Relaxed surfaces of SiP (R3m)

Miller indices refer to the conventional cell with roughly a = 3.5 Å, c = 23.1 Å. A slab's termination, or an adsorbate's site, needn't be the most stable one. Unless it was free, the lattice is the bulk crystal's, which may come from another functional.

A (0001) slab (4 P and 4 Si atoms), relaxed in r2SCAN+rVV10 with the first 4 atoms held:
8
Lattice="3.5145 0 0 -1.7572 3.0436 0 0 0 25.7739" pbc="T T F"
Si 1.757 1.015 10.224
P 0 0 11.224
P 0 2.029 14.55
Si 0 0 15.551
P 0 0 6.861
Si 1.757 1.015 7.861
Si 0 0 17.913
P 0 2.029 18.914

A (11-20) slab (14 P and 14 Si atoms), relaxed in r2SCAN+rVV10:
28
Lattice="6.0873 0 0 2.0291 7.69 0 0 0 24.2634" pbc="T T F"
P 2.058 3.45 6.72
P 4.084 6.554 6.756
Si 0.375 0.003 7.399
Si 6.466 2.313 7.386
Si 2.926 2.388 8.469
Si 4.95 7.665 8.48
P 4.97 3.408 8.599
P 6.987 6.63 8.626
P 1.988 3.32 10.344
Si 6.019 2.381 10.354
P 4.008 6.742 10.353
Si 8.041 7.681 10.361
Si 2.984 0.001 12.132
Si 2.986 2.375 12.132
P 5.015 3.371 12.132
P 7.04 6.688 12.132
Si 6.019 2.381 13.909
P 1.988 3.32 13.919
P 4.008 6.742 13.91
Si 8.041 7.681 13.902
P 6.987 6.63 15.637
P 4.97 3.408 15.665
Si 2.926 2.388 15.794
Si 4.95 7.665 15.784
Si 0.375 0.003 16.865
Si 6.466 2.313 16.877
P 2.058 3.45 17.543
P 4.084 6.554 17.508

A (0 1 -1 11) slab (14 P and 14 Si atoms), relaxed in r2SCAN+rVV10 with the first 12 atoms held:
28
Lattice="3.5145 0 0 1.7572 13.5529 0 0 0 27.6752" pbc="T T F"
P 1.757 0.635 12.041
P 1.757 8.124 12.18
Si 3.514 2.039 12.29
Si 1.757 5.886 12.508
P 1.757 11.682 13.768
P 3.514 5.618 13.907
Si 3.514 13.085 14.016
Si 3.514 3.379 14.235
P 3.514 9.176 15.495
P 1.757 3.111 15.634
Si 1.757 10.579 15.743
Si 1.757 0.873 15.962
P 3.514 8.138 6.777
Si 1.757 9.517 7.103
P 1.757 5.679 8.614
Si 3.514 7.095 8.783
Si 1.757 10.197 9.212
P 3.514 3.144 10.317
P 3.514 10.733 10.497
Si 1.757 4.549 10.563
Si 3.514 8.424 10.771
P 3.514 0.622 17.355
Si 3.514 8.273 17.536
Si 1.757 11.945 17.741
P 1.757 7.066 18.317
P 3.514 11.827 19.196
Si 3.514 9.59 19.376
P 1.757 8.435 20.242

A (1 0 -1 10) slab (14 P and 14 Si atoms), relaxed in r2SCAN+rVV10 with the first 12 atoms held:
28
Lattice="3.5145 0 0 0 12.7305 0 0 0 28.2289" pbc="T T F"
P 1.757 11.106 12.176
P 1.757 5.863 12.376
Si 1.757 0.598 12.604
Si 0 4.45 12.56
P 0 0.801 14.015
P 0 8.289 14.214
Si 0 3.023 14.443
Si 1.757 6.876 14.398
P 1.757 3.227 15.853
P 1.757 10.714 16.053
Si 0 9.302 16.237
Si 1.757 5.449 16.281
P 0 11.23 6.824
Si 1.757 10.18 7.751
P 1.757 0.983 8.716
Si 0 12.283 8.897
Si 1.757 8.375 9.051
P 0 3.441 10.53
P 0 8.584 10.456
Si 1.757 2.027 10.727
Si 0 10.816 10.784
P 0 5.638 17.685
Si 1.757 11.52 18.136
Si 0 7.85 18.173
P 0 12.691 18.972
P 1.757 7.899 19.634
Si 1.757 10.125 19.918
P 0 11.239 20.836
